Relaxed crystal structures

Co2O3 (Fddd), relaxed in r2SCAN:
{"group": "Fddd", "origin": 2, "cell": {"a": 7.85, "b": 5.626, "c": 16.576}, "sites": [["Co", "16g", 0.125, 0.125, 0.0407], ["Co", "16g", 0.125, 0.125, 0.3793], ["O", "16f", 0.125, 0.3438, 0.125], ["O", "32h", 0.1123, 0.3971, 0.4522]]}
